Relaxed structures: Pmn21 WTe2(001) on R-3m LaSb5O12(10-11)

4 cells of WTe2(001) on 2 of LaSb5O12(10-11), with [1-10] along [01-1-1]; the film is strained by +1.8% and −4.5% in the plane and +2.0% along its normal. The learned potential PET-MAD placed the film on the substrate, for up to three pairs of terminations. DFT then relaxed up to 6 Å on each side of the interface, with the rest of the substrate held and the rest of the film rigid, and the same atoms of each slab alone.

The interface (8 La, 96 O, 40 Sb, 32 Te and 16 W atoms), relaxed in r2SCAN+rVV10:
192
Lattice="3.0515 6.1866 0 -10.7449 6.1866 0 0 0 51.2" pbc="T T F"
O -6.254 8.599 6.87
O -1.379 7.828 7.07
Sb -3.046 6.872 7.282
Sb -3.035 2.374 8.283
Sb -6.695 8.94 8.6
O -2.518 5.581 8.71
O -3.909 7.928 8.725
O -0.196 1.456 8.868
O -6.224 10.933 8.862
O -8.441 9.483 9.237
O -4.41 3.24 9.429
O 0.075 6.935 9.383
O -6.793 7.066 9.39
O -0.033 4.337 9.514
O -6.663 4.441 9.601
Sb 0.634 2.589 10.162
Sb -8.074 5.66 10.24
Sb -1.201 5.703 10.258
La 2.271 5.796 10.271
Sb -3.052 8.855 10.27
La -4.621 5.775 10.425
O -9.282 7.056 10.837
O -2.442 7.106 10.954
O -4.794 8.334 11.103
O -2.466 4.495 11.169
O -0.917 2.006 11.312
O -6.276 10.752 11.387
O 1.427 3.594 11.733
O -5.371 3.603 11.84
O -6.829 5.94 11.797
O 0.019 5.94 11.803
Sb -2.308 2.884 12.363
Sb -6.154 9.082 12.38
O -4.504 5.778 12.949
O 2.394 5.778 12.949
Sb -6.168 4.743 13.229
Sb 0.731 4.743 13.229
O -0.933 3.709 13.509
O -4.78 9.896 13.509
Sb -10.039 6.626 14.112
Sb -3.141 6.626 14.112
O -5.478 3.558 14.65
O 1.42 3.558 14.65
O -6.926 5.886 14.65
O -0.027 5.886 14.65
O -0.657 1.285 15.275
O -2.985 5.029 15.275
O -4.504 7.472 15.275
O -6.832 11.215 15.275
O -3.01 2.417 15.481
O -6.857 8.604 15.481
Sb -4.244 3.795 16.174
La -0.795 3.795 16.174
Sb -6.168 6.888 16.174
Sb 0.731 6.888 16.174
Sb -8.091 9.981 16.174
La -4.642 9.981 16.174
O -5.478 5.172 16.866
O 1.42 5.172 16.866
O -7.831 6.304 17.072
O -0.933 6.304 17.072
O -9.351 8.747 17.072
O -2.452 8.747 17.072
O -1.563 1.703 17.697
O -3.01 4.031 17.697
O -5.41 7.89 17.697
O -6.857 10.218 17.697
Sb -9.195 7.151 18.235
Sb -2.296 7.151 18.235
O -0.657 3.88 18.838
O -4.504 10.067 18.838
Sb -2.321 2.846 19.118
Sb -6.168 9.033 19.118
O -7.831 7.998 19.398
O -0.933 7.998 19.398
Sb -6.192 4.728 20
Sb 0.706 4.728 20
O -1.631 1.661 20.538
O -3.079 3.989 20.538
O -5.478 7.847 20.538
O -6.926 10.175 20.538
O 0.862 3.131 21.163
O -7.555 5.574 21.163
O -0.657 5.574 21.163
O -2.985 9.318 21.163
O -9.909 6.707 21.37
O -3.01 6.707 21.37
Sb -0.398 1.897 22.062
Sb -2.321 4.991 22.062
La -7.693 8.084 22.062
Sb -4.244 8.084 22.062
La -0.795 8.084 22.062
Sb -6.168 11.177 22.062
O -1.631 3.275 22.754
O -5.478 9.461 22.754
O -3.985 4.407 22.961
O -5.504 6.85 22.961
O 1.395 6.85 22.961
O -7.831 10.594 22.961
O 0.836 2.134 23.585
O -8.461 5.992 23.585
O -1.563 5.992 23.585
O -3.01 8.321 23.585
Sb -5.348 5.253 24.124
Sb 1.55 5.253 24.124
O -7.555 8.17 24.726
O -0.657 8.17 24.726
Sb -9.219 7.135 25.006
Sb -2.321 7.135 25.006
O -3.974 6.081 25.286
O 2.901 6.124 25.278
Sb -6.197 9.042 25.834
Sb -2.332 2.81 25.852
O -8.464 5.914 26.354
O -3.095 8.306 26.381
O 0.819 2.074 26.509
O -1.636 6 26.49
O -7.573 9.884 26.913
O -6.021 7.43 27.017
O 0.85 7.425 26.994
O -3.694 3.65 27.065
O -6.037 4.807 27.291
O 0.764 4.771 27.316
La -3.839 6.172 27.792
Sb -7.309 6.214 27.89
Sb -2.334 9.249 27.925
La 2.958 6.138 28.028
Sb -9.139 9.304 28.046
Sb -0.358 6.206 28.072
O -8.49 7.538 28.68
O -1.701 7.561 28.668
O -8.564 4.972 28.795
O -4.037 8.654 28.767
O -1.682 4.966 28.962
O -0.039 2.536 29.087
O -6.034 6.434 29.438
O 0.927 6.599 29.442
O -8.207 10.328 29.374
O -4.576 4.056 29.484
Sb -1.779 3.137 29.725
Sb -5.502 9.499 29.8
Sb -5.542 5.121 30.802
O -4.088 10.257 31.018
O -1.456 3.914 31.756
Te -10.407 6.844 32.915
Te -0.079 6.84 32.884
Te -3.478 6.94 32.952
Te -7.005 6.964 32.977
Te -8.852 9.917 33.513
Te -5.012 3.686 33.637
Te -5.449 9.932 33.596
Te -1.55 3.706 33.653
W -1.406 1.268 34.89
W -5.23 7.5 34.935
W -8.739 7.505 34.956
W -1.74 7.487 34.962
W -6.777 5.271 35.132
W -3.292 5.288 35.123
W 0.136 5.273 35.115
W -7.2 11.462 35.152
Te -3.111 2.847 36.505
Te 0.281 2.84 36.495
Te -7 9.025 36.517
Te -3.537 9.033 36.524
Te -8.499 5.882 37.132
Te -5.033 5.886 37.114
Te -1.578 5.885 37.138
Te 1.835 5.898 37.131
Te -4.824 3.056 40.199
Te -1.375 3.056 40.199
Te -8.671 9.242 40.199
Te -5.221 9.242 40.199
Te -10.201 6.167 40.796
Te -6.751 6.167 40.796
Te -3.302 6.167 40.796
Te 0.147 6.167 40.796
W -3.11 2.424 42.193
W 0.339 2.424 42.193
W -6.957 8.61 42.193
W -3.507 8.61 42.193
W -4.992 4.642 42.401
W -1.543 4.642 42.401
W 1.906 4.642 42.401
W -5.389 10.829 42.401
Te -1.355 0.892 43.803
Te -8.651 7.078 43.803
Te -5.201 7.078 43.803
Te -1.752 7.078 43.803
Te -6.723 4.007 44.392
Te -3.274 4.007 44.392
Te 0.175 4.007 44.392
Te -7.121 10.193 44.392

The strained slab of Pmn21 WTe2(001) alone (32 Te and 16 W atoms), relaxed in r2SCAN+rVV10:
48
Lattice="3.0515 6.1866 0 -10.7449 6.1866 0 0 0 25.6" pbc="T T F"
Te 0.454 1.678 7.1
Te -6.841 7.863 7.096
Te -3.393 7.864 7.1
Te 0.057 7.863 7.096
Te -4.886 4.712 7.686
Te -1.439 4.712 7.688
Te 2.012 4.712 7.687
Te -5.286 10.899 7.688
W -1.276 2.291 9.087
W -8.565 8.477 9.086
W -5.123 8.478 9.087
W -1.667 8.477 9.086
W -10.089 6.25 9.28
W -6.64 6.249 9.278
W -3.19 6.249 9.28
W 0.259 6.249 9.278
Te -6.472 3.829 10.668
Te -3.023 3.829 10.669
Te 0.426 3.829 10.668
Te -6.87 10.015 10.669
Te -1.07 0.672 11.271
Te -8.365 6.859 11.271
Te -4.917 6.859 11.271
Te -1.467 6.859 11.271
Te -4.757 3.312 14.34
Te -1.308 3.312 14.34
Te -8.604 9.499 14.34
Te -5.155 9.499 14.34
Te -10.134 6.424 14.937
Te -6.685 6.424 14.937
Te -3.236 6.424 14.937
Te 0.213 6.424 14.937
W -3.043 2.68 16.334
W 0.406 2.68 16.334
W -6.89 8.867 16.334
W -3.441 8.867 16.334
W -8.374 4.898 16.542
W -4.925 4.898 16.542
W -1.476 4.898 16.542
W 1.973 4.898 16.542
Te -1.288 1.148 17.944
Te -8.584 7.335 17.944
Te -5.135 7.335 17.944
Te -1.686 7.335 17.944
Te -6.656 4.263 18.534
Te -3.207 4.263 18.534
Te 0.242 4.263 18.534
Te -7.054 10.45 18.534
